Relaxed structures from a DFT study of these cases:
- an O vacancy with added 2 H near the interface of amorphous Al2O3 on amorphous InGa3Zn2O8
- an O vacancy near the interface of amorphous Al2O3 on amorphous InGa3Zn2O8

They can include metastable forms and reference structures, such as a clean host or a free molecule. Learned potentials proposed many of the starting structures, and made any amorphous part.

A periodic cell (Al52Ga30H2In10O157Zn20, charge +4), relaxed in r2SCAN:
271
Lattice="11 0 0 0 11 0 0 0 25.3497" pbc="T T T"
Ga 8.396 3.798 0.165
In 2.542 3.837 0.343
O 7.817 9.34 0.301
O 0.353 9.896 0.329
Zn 7.231 0.241 0.552
Zn 3.652 0.631 0.704
O 5.613 7.131 0.769
Ga 5.658 5.2 0.941
Ga 9.602 9.11 0.91
O 8.964 5.395 1.06
Ga 3.499 7.292 1.078
O 5.841 3.159 1.199
In 10.974 6.18 1.151
O 3.735 5.333 1.337
O 1.569 7.681 1.254
O 9.046 2.723 1.545
Zn 10.988 2.917 1.631
O 3.051 2.301 1.702
O 0.445 1.036 1.758
Zn 1.542 9.637 1.909
O 3.384 10.116 1.876
O 9.049 10.463 2.205
O 6.269 0.355 2.256
O 0.76 4.541 2.337
O 9.887 7.761 2.298
Ga 6.002 2.107 2.65
Zn 8.346 6.36 2.633
O 5.999 5.386 2.857
O 4 7.752 2.893
Ga 10.36 0.38 3.079
Zn 8.739 3.49 3.199
Zn 4.23 4.581 3.207
O 7.293 7.889 3.2
Ga 5.674 7.138 3.439
In 7.334 9.933 3.398
Ga 2.799 1.995 3.473
O 0.466 9.851 3.604
Ga 3.966 9.919 3.598
O 4.614 2.683 3.854
Ga 10.691 8.145 3.91
O 7.183 2.454 4.086
Ga 1.178 4.929 4.071
O 8.929 5.122 4.093
O 0.971 6.828 4.053
O 9.899 1.784 4.246
O 2.965 0.397 4.278
Zn 2.799 7.254 4.427
O 1.669 2.985 4.528
O 5.534 9.826 4.553
O 3.119 5.251 4.697
O 8.502 10.609 5.03
Zn 1.673 10.305 5.149
O 3.159 8.964 5.231
Ga 8.245 1.421 5.264
O 5.361 7.147 5.32
Ga 5.589 2.586 5.501
Zn 10.765 2.858 5.648
O 9.997 8.069 5.594
O 0.475 4.755 5.818
In 8.033 4.883 5.905
O 6.099 4.279 6.008
Zn 4.705 5.592 6.114
Ga 4.933 8.812 6.085
O 6.644 1.262 6.404
O 8.829 2.83 6.496
In 2.36 3.855 6.474
Zn 10.781 6.442 6.487
O 4.055 2.615 6.622
O 0.464 10.446 6.597
In 8.84 9.377 6.669
O 6.722 9.062 7.129
O 9.045 6.016 7.223
O 0.809 2.567 7.333
O 1.239 7.274 7.482
O 4.469 10.843 7.528
Zn 1.455 0.719 7.645
O 3.531 5.255 7.686
Ga 0.766 8.979 7.717
Ga 6.371 10.822 7.783
O 4.25 8.183 7.914
O 8.389 0.059 8.131
Ga 4.32 1.645 8.131
In 7.977 2.18 8.308
O 6.518 5.608 8.5
O 10.045 9.065 8.534
Zn 2.674 6.898 8.734
O 2.008 9.916 8.711
O 6.055 1.552 8.935
O 2.721 1.549 8.961
Ga 4.871 5.061 8.967
Zn 8.427 5.848 8.969
In 6.081 7.799 8.981
Ga 3.857 9.726 8.982
Ga 0.346 2.827 9.113
O 9.528 3.5 9.216
O 0.054 1.012 9.612
O 5.719 9.883 9.624
Ga 9.526 10.911 9.716
O 4.497 3.43 9.816
O 1.531 4.063 9.809
H 9.394 3.991 10.049
O 4.443 6.537 10.03
O 7.832 7.556 9.974
Ga 9.611 8.054 10.056
Zn 1.865 0.261 10.246
H 5.242 3.005 10.271
O 9.928 6.265 10.308
O 8.271 1.17 10.476
O 1.746 7.176 10.53
Zn 6.401 0.402 10.68
Ga 2.866 3.301 10.866
O 3.108 9.825 11.012
O 9.843 9.604 11.064
In 0.635 5.494 11.195
O 2.375 1.686 11.577
Zn 7.928 6.313 11.798
In 9.177 2.445 11.905
Ga 4.395 6.375 11.888
Ga 2.161 8.408 11.861
O 5.268 1.143 12.03
O 10.905 3.574 11.971
O 8.143 4.393 12.03
O 3.436 4.676 12.031
O 6.095 6.936 12.3
Zn 3.725 0.1 12.451
O 10.302 0.926 12.9
Ga 1.086 1.338 12.905
O 3.45 7.574 12.94
O 8.503 7.894 12.912
Ga 9.864 9.176 12.931
O 0.621 8.374 12.986
O 0.613 5.665 13.263
O 2.052 10.837 13.426
Ga 6.139 1.87 13.461
Ga 6.736 8.263 13.523
O 7.989 2.048 13.638
O 5.97 3.692 13.595
O 6.534 10.072 13.732
Al 0.151 4.059 13.837
Zn 4.075 4.098 13.753
Al 7.797 4.11 13.78
O 1.34 2.732 13.978
Al 0.71 7.085 14.265
O 9.501 3.959 14.517
O 9.704 10.001 14.544
Ga 9.432 0.887 14.706
O 7.507 5.636 14.707
Al 3.763 7.521 14.845
O 4.217 5.714 14.928
O 5.788 7.616 15.047
O 5.482 1.353 15.126
O 3.471 9.305 15.104
O 2.111 6.823 15.234
Al 2.089 10.416 15.158
O 10.347 7.268 15.32
Al 6.46 10.833 15.315
O 3.297 3.433 15.477
Al 5.889 5.791 15.583
O 0.829 4.3 15.732
Al 8.779 6.49 15.714
Al 1.5 2.511 15.788
Al 2.525 5.142 15.815
O 8.035 0.373 15.934
O 10.562 1.9 15.88
O 2.323 0.95 15.972
Al 10.004 8.955 16.039
O 0.755 9.604 16.024
O 8.298 8.204 16.082
Al 4.792 2.708 16.18
Al 9.817 3.549 16.361
O 5.856 4.125 16.418
O 5.795 9.777 16.522
Al 6.651 8.2 16.746
Al 4.138 9.337 16.775
O 8.135 2.855 16.947
O 9.031 5.16 16.875
O 4.098 7.61 16.976
O 6.743 6.357 17.139
Al 7.362 4.414 17.348
Al 8.014 1.206 17.51
O 2.636 5.284 17.557
O 2.963 10.208 17.617
O 4.372 1.957 17.669
O 1.625 2.575 17.718
Al 1.227 9.611 17.767
Al 2.755 1.028 17.903
Al 2.943 6.945 18.139
O 10.273 9.113 18.063
O 10.402 3.466 18.167
O 1.492 7.946 18.238
O 6.591 0.6 18.343
Al 1.311 4.319 18.37
O 9.444 0.809 18.473
Al 0.003 1.8 18.52
O 6.941 8.516 18.471
O 0.992 0.214 18.552
O 0.233 5.705 18.605
Al 7.353 6.816 18.933
Al 9.567 5.038 18.953
O 9.103 6.847 19.05
Al 10.858 7.412 18.966
O 7.604 4.771 19.065
Al 5.207 1.546 19.221
Al 9.555 10.241 19.337
Al 6.469 10.042 19.397
O 4.809 9.331 19.628
O 3.471 0.926 19.667
O 3.574 6.768 19.754
O 6.059 2.889 20.133
O 2.039 4.209 20.053
O 6.075 6.429 20.103
O 0.585 1.895 20.224
O 8.063 10.069 20.223
Al 1.101 0.144 20.462
Al 6.247 4.681 20.519
O 5.786 0.433 20.637
Al 5.007 7.816 20.627
O 2.208 9.724 20.588
O 9.874 4.693 20.683
O 0.271 7.486 20.691
Al 3.885 10.46 20.67
Al 3.06 5.48 20.821
O 10.555 10.31 20.758
Al 1.445 3.002 21.229
O 4.491 4.598 21.406
Al 6.671 1.78 21.471
Al 0.15 5.804 21.547
Al 1.833 8.129 21.529
O 6.339 8.592 21.616
O 8.356 2.29 21.942
O 1.909 6.234 21.913
O 3.697 8.154 21.891
Al 7.729 9.544 21.887
O 7.298 4.84 22.024
Al 8.958 4.117 22.107
O 1.116 0.399 22.271
O 2.809 2.421 22.258
O 0.557 3.97 22.361
O 4.016 10.892 22.495
Al 4.248 3.367 22.648
Al 10.749 10.156 22.581
O 9.22 9.032 22.721
O 5.722 2.406 22.846
O 9.946 5.991 22.843
O 7.228 0.061 22.868
Al 2.593 0.797 23.042
O 0.955 8.823 23.057
Al 6.694 5.744 23.425
Al 8.58 1.341 23.459
O 5.118 6.364 23.505
Al 9.364 7.45 23.549
Al 4.298 7.87 23.494
Al 5.49 10.749 23.49
O 10.076 0.45 23.901
O 9.367 3.665 23.892
Al 0.118 3.989 24.021
O 7.69 7.089 24.054
O 5.462 9.107 24.169
O 4.154 3.463 24.424
O 2.224 0.551 24.722
Al 5.806 2.58 24.739
O 3.005 7.961 24.703
O 7.603 1.915 24.844
O 6.731 4.537 24.802
Al 1.186 8.387 24.796
O 5.282 0.789 24.944
O 1.032 5.162 24.974
O 10.372 7.73 25.002
O 0.634 2.616 25.059
Al 6.649 8.14 25.064
Al 0.496 0.748 25.225

A periodic cell (Al52Ga30H2In10O157Zn20, charge +4), relaxed in r2SCAN:
271
Lattice="11 0 0 0 11 0 0 0 25.3497" pbc="T T T"
Ga 8.369 3.773 0.173
O 7.799 9.312 0.282
O 0.322 9.862 0.32
In 2.526 3.821 0.371
Zn 7.23 0.212 0.542
Zn 3.631 0.604 0.697
O 5.59 7.119 0.769
Ga 5.634 5.188 0.939
Ga 9.575 9.074 0.904
O 8.919 5.367 1.08
In 10.934 6.142 1.142
Ga 3.465 7.269 1.092
O 5.833 3.133 1.195
O 3.722 5.318 1.35
O 1.532 7.647 1.251
O 9.023 2.698 1.555
Zn 10.967 2.875 1.644
O 0.421 0.993 1.741
O 3.032 2.267 1.707
Zn 1.51 9.6 1.905
O 3.344 10.099 1.875
O 6.235 0.292 2.229
O 9.009 10.429 2.192
O 0.733 4.509 2.335
O 9.854 7.721 2.29
Ga 5.987 2.045 2.617
Zn 8.31 6.333 2.663
O 5.999 5.372 2.846
O 3.973 7.754 2.901
Ga 10.335 0.333 3.055
Zn 8.703 3.491 3.196
Zn 4.26 4.553 3.255
O 7.26 7.858 3.258
In 7.299 9.905 3.412
Ga 2.799 1.958 3.482
Ga 5.635 7.108 3.451
O 0.42 9.802 3.597
Ga 3.915 9.871 3.597
O 4.629 2.631 3.838
Ga 10.677 8.081 3.897
O 7.198 2.349 4.05
Ga 1.189 4.921 4.054
O 8.962 5.1 4.106
O 0.993 6.823 4.083
O 9.941 1.734 4.231
O 2.915 0.355 4.285
O 1.668 2.933 4.543
Zn 2.86 7.178 4.521
O 3.061 5.187 4.644
O 5.487 9.821 4.569
O 8.501 10.581 5.015
Zn 1.608 10.266 5.139
Ga 8.31 1.397 5.249
O 5.171 7.125 5.308
O 3.097 8.955 5.253
Ga 5.68 2.583 5.444
Zn 10.873 2.813 5.607
O 9.908 7.931 5.553
O 6.28 4.257 5.849
O 0.513 4.735 5.83
In 8.224 4.851 5.99
Ga 4.871 8.815 6.084
O 6.716 1.267 6.445
In 2.466 3.918 6.427
O 8.948 2.777 6.47
Zn 5.136 5.648 6.457
Zn 10.865 6.445 6.481
O 4.148 2.65 6.568
In 8.974 9.389 6.642
O 0.313 10.322 6.558
O 6.803 9.009 7.076
O 0.922 2.559 7.373
O 9.206 5.909 7.393
O 1.3 7.296 7.513
O 4.564 10.855 7.523
Zn 1.169 0.705 7.614
Ga 6.47 10.752 7.73
O 3.562 5.231 7.752
Ga 0.841 8.988 7.781
O 4.274 8.235 7.925
Ga 4.421 1.635 8.026
O 8.425 0.028 8.129
O 6.345 5.749 8.142
In 8.045 2.17 8.294
O 2.084 10.155 8.548
O 10.111 9.051 8.579
Zn 2.775 6.896 8.723
In 6.236 7.777 8.872
O 6.083 1.754 8.98
Ga 3.934 9.756 9.003
Ga 0.235 2.906 9.099
Ga 4.918 5.1 9.06
O 3.09 1.79 9.227
Zn 9.101 5.382 9.173
O 9.44 3.406 9.363
O 0.079 1 9.526
O 5.846 9.904 9.556
Ga 9.55 10.863 9.729
H 5.424 2.873 9.828
O 1.526 4.004 9.832
O 7.935 7.338 9.938
O 4.576 6.624 10.051
Ga 9.664 7.991 10.056
Zn 1.959 0.402 10.175
O 4.885 3.649 10.183
O 8.287 1.078 10.501
O 10.164 6.303 10.502
O 1.894 7.206 10.53
Zn 6.409 0.432 10.651
Ga 3.032 3.164 10.653
O 3.128 9.86 10.916
O 9.828 9.56 11.073
In 0.912 5.45 11.285
O 2.349 1.701 11.623
In 9.22 2.465 11.752
H 6.988 4.292 11.828
Zn 7.872 6.525 11.762
O 3.301 4.74 11.947
Ga 4.346 6.433 11.881
Ga 2.17 8.472 11.858
O 5.265 1.106 12.018
O 7.922 4.498 12.021
O 10.796 3.686 12.055
Zn 3.692 0.137 12.431
O 6.05 6.971 12.371
O 10.281 0.948 12.877
Ga 1.075 1.334 12.926
Ga 9.864 9.191 12.939
O 3.434 7.639 12.963
O 8.473 7.943 12.976
O 0.62 8.383 12.976
O 0.713 5.664 13.336
Ga 6.117 1.884 13.42
O 2.042 10.809 13.417
O 7.976 2.164 13.54
O 5.924 3.72 13.528
Ga 6.7 8.311 13.572
Zn 4 4.154 13.67
O 6.514 10.114 13.753
Al 0.126 4.081 13.854
Al 7.773 4.077 13.89
O 1.294 2.737 13.993
Al 0.727 7.118 14.28
O 9.476 4.027 14.54
O 9.71 10.027 14.551
Ga 9.444 0.911 14.686
O 7.477 5.64 14.73
O 4.197 5.74 14.903
Al 3.752 7.553 14.866
O 5.475 1.402 15.102
O 5.773 7.644 15.085
O 3.485 9.333 15.128
Al 2.094 10.425 15.165
O 2.105 6.871 15.286
O 10.337 7.289 15.305
Al 6.436 10.876 15.327
O 3.273 3.467 15.442
Al 5.856 5.82 15.593
Al 8.773 6.508 15.708
Al 1.478 2.527 15.791
O 0.798 4.31 15.766
Al 2.502 5.165 15.812
O 8.02 0.443 15.896
O 10.539 1.929 15.874
O 2.311 0.97 15.959
Al 10 8.97 16.043
O 0.756 9.611 16.021
O 8.29 8.218 16.087
Al 4.761 2.743 16.155
Al 9.823 3.589 16.379
O 5.842 4.146 16.398
O 5.796 9.807 16.539
Al 6.646 8.22 16.762
Al 4.142 9.356 16.806
O 8.123 2.898 16.936
O 9.025 5.197 16.891
O 4.096 7.628 16.998
O 6.722 6.371 17.154
Al 7.344 4.455 17.348
Al 8.008 1.244 17.494
O 4.361 1.98 17.647
O 2.63 5.293 17.557
O 2.949 10.233 17.615
O 1.611 2.585 17.718
Al 1.219 9.626 17.767
Al 2.745 1.05 17.9
Al 2.927 6.955 18.142
O 10.259 9.127 18.052
O 10.391 3.48 18.174
O 1.481 7.963 18.244
O 6.589 0.626 18.33
Al 1.295 4.334 18.368
O 9.432 0.825 18.457
Al 10.991 1.812 18.525
O 6.936 8.532 18.483
O 0.976 0.225 18.552
O 0.219 5.724 18.592
Al 9.553 5.058 18.956
Al 7.341 6.831 18.95
Al 10.847 7.426 18.969
O 7.59 4.793 19.069
O 9.091 6.868 19.07
Al 5.2 1.569 19.203
Al 9.54 10.257 19.327
Al 6.457 10.063 19.401
O 4.79 9.347 19.614
O 3.467 0.95 19.651
O 3.551 6.777 19.76
O 6.048 2.906 20.123
O 2.014 4.221 20.055
O 6.054 6.442 20.11
O 0.569 1.898 20.227
O 8.053 10.098 20.22
Al 1.082 0.147 20.463
Al 6.23 4.693 20.523
O 5.774 0.451 20.622
Al 4.985 7.832 20.625
O 2.201 9.736 20.583
O 9.871 4.692 20.674
O 0.268 7.489 20.691
O 10.541 10.306 20.749
Al 3.874 10.484 20.656
Al 3.043 5.486 20.827
Al 1.424 3.009 21.231
O 4.471 4.598 21.407
Al 6.657 1.799 21.465
Al 0.136 5.806 21.546
Al 1.823 8.135 21.529
O 6.32 8.621 21.595
O 8.342 2.3 21.945
O 1.892 6.233 21.924
O 3.68 8.153 21.895
Al 7.718 9.555 21.88
O 7.283 4.841 22.022
Al 8.959 4.146 22.118
O 1.096 0.395 22.269
O 2.785 2.421 22.258
O 0.529 3.965 22.367
O 4.003 10.9 22.48
Al 10.731 10.148 22.577
Al 4.224 3.367 22.654
O 9.202 9.024 22.71
O 5.703 2.413 22.841
O 9.895 5.982 22.811
O 7.212 0.059 22.866
Al 2.575 0.792 23.039
O 0.938 8.816 23.054
Al 6.668 5.728 23.428
Al 8.562 1.337 23.452
O 5.095 6.353 23.502
Al 9.33 7.44 23.537
Al 4.268 7.856 23.501
Al 5.472 10.736 23.481
O 10.056 0.437 23.893
O 9.353 3.664 23.906
Al 0.11 3.945 24.033
O 7.661 7.075 24.045
O 5.435 9.095 24.161
O 4.129 3.45 24.43
O 2.205 0.518 24.714
Al 5.785 2.566 24.736
O 2.977 7.94 24.71
O 7.587 1.9 24.842
O 6.705 4.521 24.801
Al 1.158 8.359 24.792
O 5.26 0.777 24.932
O 1.01 5.133 24.976
O 10.346 7.696 24.987
O 0.622 2.582 25.065
Al 6.619 8.123 25.057
Al 0.479 0.716 25.22

A periodic cell (Al52Ga30H2In10O157Zn20, charge +4), relaxed in r2SCAN:
271
Lattice="11 0 0 0 11 0 0 0 25.3497" pbc="T T T"
Ga 8.404 3.761 0.144
In 2.57 3.845 0.348
O 7.808 9.368 0.281
O 0.338 9.87 0.298
Zn 7.271 0.283 0.606
Zn 3.659 0.652 0.71
O 5.604 7.139 0.756
Ga 9.587 9.12 0.89
Ga 5.681 5.225 0.968
Ga 3.493 7.284 1.069
O 5.853 3.222 1.215
O 8.937 5.327 1.174
In 10.961 6.164 1.189
O 1.556 7.661 1.279
O 3.742 5.335 1.353
O 9.127 2.694 1.508
Zn 0.072 2.855 1.627
O 0.478 0.97 1.737
O 3.05 2.316 1.72
O 3.359 10.096 1.819
Zn 1.505 9.646 1.899
O 9.034 10.479 2.18
O 6.341 0.493 2.319
O 9.866 7.77 2.274
O 0.723 4.508 2.391
Zn 8.289 6.459 2.621
Ga 6.128 2.253 2.709
O 5.993 5.458 2.907
O 3.959 7.728 2.883
Zn 8.891 3.772 2.997
Ga 10.356 0.372 3.065
O 7.249 7.96 3.146
Zn 4.23 4.641 3.238
In 7.308 9.986 3.423
Ga 2.838 2.008 3.492
Ga 5.646 7.222 3.504
Ga 3.901 9.903 3.543
O 0.417 9.811 3.604
O 4.652 2.72 3.883
Ga 10.6 8.125 3.923
O 7.387 2.77 3.99
Ga 1.16 4.828 4.136
O 9.011 5.292 4.113
O 0.823 6.741 4.15
O 2.919 0.38 4.239
O 10.036 1.764 4.261
Zn 2.664 7.226 4.305
O 5.469 9.733 4.457
O 1.746 2.978 4.6
O 3.084 5.278 4.715
O 8.502 10.715 4.986
Ga 8.291 1.56 5.127
O 3.002 8.922 5.121
Zn 1.603 10.337 5.138
O 5.363 7.23 5.38
Ga 5.409 2.635 5.596
O 9.852 8.035 5.588
In 7.952 4.679 5.718
Zn 10.816 2.726 5.771
O 0.444 4.643 5.903
O 5.982 4.33 6.046
O 6.596 1.301 6.069
Zn 4.612 5.713 6.13
Ga 4.678 8.858 6.057
Zn 10.785 6.418 6.304
O 8.827 2.86 6.463
In 2.355 3.863 6.601
O 0.441 10.289 6.638
In 9.067 9.662 6.691
O 3.963 2.501 6.753
O 4.521 10.475 7.048
H 8.53 6.764 7.207
O 8.918 5.878 7.251
O 7.02 9.214 7.333
Ga 6.303 10.917 7.298
O 1.288 7.042 7.408
O 0.915 2.436 7.46
O 3.697 5.165 7.749
Ga 0.778 8.734 7.708
Zn 1.379 0.543 7.787
O 4.223 8.081 7.91
O 8.756 0.333 8.073
Ga 4.353 1.89 8.434
In 7.928 2.353 8.407
O 10.035 8.765 8.385
O 6.08 1.246 8.669
Zn 2.812 6.797 8.685
Ga 3.763 9.881 8.728
O 6.93 4.262 8.835
O 1.913 9.587 8.82
O 3.049 0.75 8.898
Ga 5.153 4.743 8.995
In 6.038 8.052 9.033
Ga 0.239 2.807 9.184
Zn 8.636 5.252 9.211
O 9.512 3.381 9.437
O 0.117 0.96 9.711
O 4.362 3.225 9.709
Ga 9.465 0.033 9.775
O 1.514 3.984 9.829
O 7.757 7.241 9.753
O 5.337 9.837 9.799
O 4.903 6.313 9.943
Ga 9.467 7.987 9.919
Zn 1.779 0.102 10.374
O 9.929 6.284 10.413
O 8.119 1.138 10.543
Zn 6.226 0.389 10.576
O 2.058 6.946 10.564
Ga 2.941 3.332 10.887
O 9.687 9.556 10.94
In 0.662 5.456 11.182
O 2.904 9.825 11.221
O 2.33 1.723 11.505
In 9.183 2.495 11.737
Zn 7.871 6.521 11.72
H 7.029 4.276 11.831
Ga 4.415 6.398 11.773
Ga 2.154 8.311 11.857
O 7.951 4.5 12.049
O 3.545 4.689 12.008
O 5.226 1.093 12.06
O 10.802 3.671 12.06
O 6.073 7.042 12.306
Zn 3.675 0.078 12.5
O 10.289 0.976 12.811
Ga 9.857 9.209 12.845
Ga 1.077 1.414 12.871
O 3.474 7.525 12.933
O 8.473 7.961 12.902
O 0.579 8.345 12.918
O 0.698 5.678 13.265
Ga 6.15 1.847 13.421
Ga 6.713 8.338 13.549
O 1.996 10.955 13.506
O 8.015 2.148 13.581
O 5.988 3.694 13.553
Zn 4.099 4.146 13.761
O 6.55 10.138 13.769
Al 0.154 4.105 13.854
Al 7.796 4.075 13.921
O 1.356 2.791 13.968
Al 0.708 7.106 14.25
O 9.504 4.054 14.542
O 9.725 10.035 14.472
Ga 9.457 0.926 14.638
O 7.488 5.652 14.741
Al 3.757 7.544 14.806
O 4.216 5.744 14.957
O 5.524 1.414 15.133
O 5.785 7.659 15.062
O 3.453 9.33 15.089
O 2.105 6.87 15.24
Al 2.078 10.47 15.186
O 10.338 7.299 15.296
Al 6.478 10.889 15.347
O 3.303 3.471 15.48
Al 5.875 5.845 15.62
Al 8.777 6.523 15.721
O 10.57 1.946 15.829
Al 1.514 2.546 15.781
O 0.826 4.332 15.757
Al 2.528 5.186 15.821
O 8.078 0.415 15.913
O 2.342 0.995 16.012
Al 10 8.999 15.989
O 0.735 9.653 16.033
O 8.297 8.247 16.069
Al 4.798 2.745 16.182
Al 9.852 3.596 16.37
O 5.866 4.162 16.422
O 5.791 9.823 16.532
Al 6.652 8.246 16.753
Al 4.132 9.361 16.755
O 8.151 2.899 16.919
O 9.044 5.205 16.895
O 4.12 7.642 16.996
O 6.754 6.402 17.156
Al 7.376 4.451 17.352
Al 8.05 1.248 17.492
O 2.648 5.322 17.565
O 2.962 10.228 17.612
O 4.385 1.993 17.672
O 1.627 2.61 17.733
Al 1.218 9.639 17.775
Al 2.766 1.057 17.907
Al 2.957 6.982 18.149
O 10.28 9.139 18.08
O 10.402 3.489 18.172
O 1.5 7.975 18.24
O 6.622 0.644 18.327
Al 1.323 4.355 18.373
O 9.462 0.841 18.476
Al 0.02 1.833 18.543
O 6.964 8.562 18.471
O 1.005 0.244 18.568
O 0.237 5.734 18.601
Al 7.364 6.86 18.94
Al 9.574 5.067 18.958
Al 10.864 7.444 18.965
O 7.613 4.798 19.07
O 9.11 6.876 19.072
Al 5.226 1.582 19.215
Al 9.56 10.268 19.341
Al 6.486 10.09 19.387
O 3.494 0.952 19.666
O 4.837 9.363 19.651
O 3.579 6.803 19.768
O 6.068 2.928 20.131
O 2.044 4.243 20.06
O 6.083 6.463 20.102
O 0.595 1.918 20.247
O 8.07 10.096 20.234
Al 1.107 0.165 20.474
Al 6.26 4.717 20.518
O 5.816 0.475 20.628
Al 5.02 7.847 20.646
O 2.223 9.752 20.595
O 9.9 4.699 20.678
O 0.29 7.506 20.689
Al 3.899 10.491 20.672
Al 3.07 5.51 20.83
O 10.56 10.331 20.764
Al 1.457 3.034 21.236
O 4.499 4.621 21.408
Al 6.682 1.827 21.466
Al 0.162 5.827 21.543
Al 1.845 8.15 21.53
O 6.351 8.595 21.653
O 1.918 6.257 21.928
O 3.701 8.181 21.902
Al 7.733 9.56 21.894
O 8.364 2.317 21.958
O 7.307 4.868 22.024
Al 8.979 4.17 22.118
O 1.124 0.406 22.286
O 2.817 2.438 22.262
O 0.58 4.002 22.377
O 4.041 10.924 22.494
Al 4.258 3.384 22.646
Al 10.754 10.16 22.583
O 9.224 9.044 22.726
O 9.916 6.008 22.803
O 7.236 0.068 22.889
O 5.733 2.428 22.851
Al 2.606 0.809 23.043
O 0.952 8.823 23.058
Al 6.694 5.76 23.43
Al 8.573 1.332 23.452
O 5.119 6.378 23.499
Al 9.356 7.458 23.542
Al 4.291 7.88 23.503
Al 5.499 10.769 23.513
O 10.076 0.456 23.899
O 9.395 3.703 23.899
Al 0.146 3.967 24.035
O 7.69 7.099 24.074
O 5.436 9.127 24.189
O 4.164 3.477 24.424
O 2.243 0.532 24.719
Al 5.813 2.609 24.746
O 2.983 7.934 24.703
O 7.614 1.942 24.845
O 6.747 4.553 24.8
Al 1.169 8.36 24.792
O 5.301 0.817 24.967
O 0.676 2.591 25.046
O 1.021 5.147 25.017
O 10.363 7.693 25.003
Al 6.638 8.162 25.063
Al 0.511 0.723 25.201
